Relaxed structures: Fm-3m KCl(100) on Fdd2 Ba3P4(100)

3 cells of KCl(100) on 1 of Ba3P4(100), with [001] along [001]; the film is strained by −0.9% and −2.7% in the plane and +0.6% along its normal. The learned potential PET-MAD placed the film on the substrate, for up to three pairs of terminations. DFT then relaxed up to 6 Å on each side of the interface, with the rest of the substrate held and the rest of the film rigid, and the same atoms of each slab alone.

The interface (18 Ba, 18 Cl, 18 K and 24 P atoms), relaxed in r2SCAN+rVV10:
78
Lattice="6.1838 0 0 3.0919 9.1085 0 0 0 56" pbc="T T F"
P 4.902 2.938 7.596
P 5.081 4.742 8.727
Ba 2.022 3.933 8.921
Ba 5.094 7.509 9.825
Ba 4.992 1.709 10.279
P 4.453 4.696 11.005
P 1.821 1.351 11.136
P 2.807 6.134 11.511
P 3.121 0.003 12.337
Ba 0.003 0 13.443
Ba 6.239 5.976 13.351
Ba 3.145 3.077 13.521
P 6.146 9.052 14.597
P 6.314 3.161 14.878
P 4.768 7.716 15.714
P 7.691 4.498 15.996
Ba 4.641 4.554 17.149
Ba 7.783 7.631 17.072
Ba 1.599 1.478 17.227
P 7.691 4.611 18.303
P 4.768 1.393 18.584
P 6.314 5.947 19.42
P 6.146 0.056 19.702
Ba 3.145 6.032 20.777
Ba 3.095 0 20.855
Ba 6.237 3.077 20.933
P 9.238 9.052 22.009
P 3.222 3.161 22.29
P 7.86 7.716 23.126
P 4.6 4.498 23.407
Ba 4.606 7.747 24.515
Ba 1.595 4.478 24.573
Ba 4.705 1.465 24.703
P 4.679 4.553 25.671
P 1.315 1.643 26.497
P 3.403 5.936 26.835
P 2.971 0.25 26.98
Ba 6.586 6.398 27.486
Ba 3.408 3.136 28.442
Ba 3.63 8.642 29.079
P 3.612 0.253 29.186
P 6.66 7.458 30.187
Cl 3.073 3.454 31.641
Cl 6.321 0.408 32.397
K 6.162 3.426 32.521
K 3.18 0.293 32.625
K 2.852 6.441 32.606
Cl 5.915 6.268 33.182
K 6.235 0.293 35.741
Cl 3.141 0.384 35.803
Cl 6.204 3.313 35.766
K 3.111 3.397 35.873
Cl 3.016 6.393 35.87
K 6.127 6.407 36.029
K 3.099 0.323 38.997
Cl 6.19 0.323 38.997
Cl 3.099 3.36 38.997
K 6.19 3.36 38.997
K 3.099 6.396 38.997
Cl 6.19 6.396 38.997
Cl 3.099 0.323 42.136
K 6.19 0.323 42.136
K 3.099 3.36 42.136
Cl 6.19 3.36 42.136
Cl 3.099 6.396 42.136
K 6.19 6.396 42.136
K 3.109 0.329 45.271
Cl 6.197 0.33 45.272
Cl 3.105 3.366 45.272
K 6.2 3.366 45.271
K 3.109 6.402 45.271
Cl 6.197 6.402 45.272
Cl 3.102 0.329 48.403
K 6.194 0.328 48.378
K 3.102 3.364 48.378
Cl 6.194 3.365 48.403
Cl 3.102 6.401 48.403
K 6.194 6.4 48.378

The strained slab of Fm-3m KCl(100) alone (18 Cl and 18 K atoms), relaxed in r2SCAN+rVV10:
36
Lattice="6.1838 0 0 3.0919 9.1085 0 0 0 28.8" pbc="T T F"
K 3.086 0.32 6.597
Cl 6.178 0.322 6.572
Cl 3.086 3.359 6.563
K 6.177 3.356 6.585
K 3.087 6.398 6.598
Cl 6.179 6.394 6.564
Cl 3.083 0.312 9.696
K 6.178 0.314 9.699
K 3.095 3.345 9.692
Cl 6.181 3.349 9.696
Cl 3.081 6.389 9.704
K 6.176 6.384 9.694
K 3.085 0.311 12.831
Cl 6.177 0.311 12.831
Cl 3.085 3.347 12.831
K 6.177 3.347 12.831
K 3.085 6.383 12.831
Cl 6.177 6.383 12.831
Cl 3.085 0.311 15.97
K 6.177 0.311 15.97
K 3.085 3.347 15.97
Cl 6.177 3.347 15.97
Cl 3.085 6.383 15.97
K 6.177 6.383 15.97
K 3.095 0.317 19.105
Cl 6.183 0.317 19.106
Cl 3.091 3.353 19.106
K 6.187 3.353 19.105
K 3.095 6.389 19.105
Cl 6.183 6.389 19.106
Cl 3.088 0.316 22.237
K 6.181 0.315 22.212
K 3.088 3.352 22.212
Cl 6.18 3.352 22.237
Cl 3.088 6.388 22.237
K 6.181 6.388 22.212
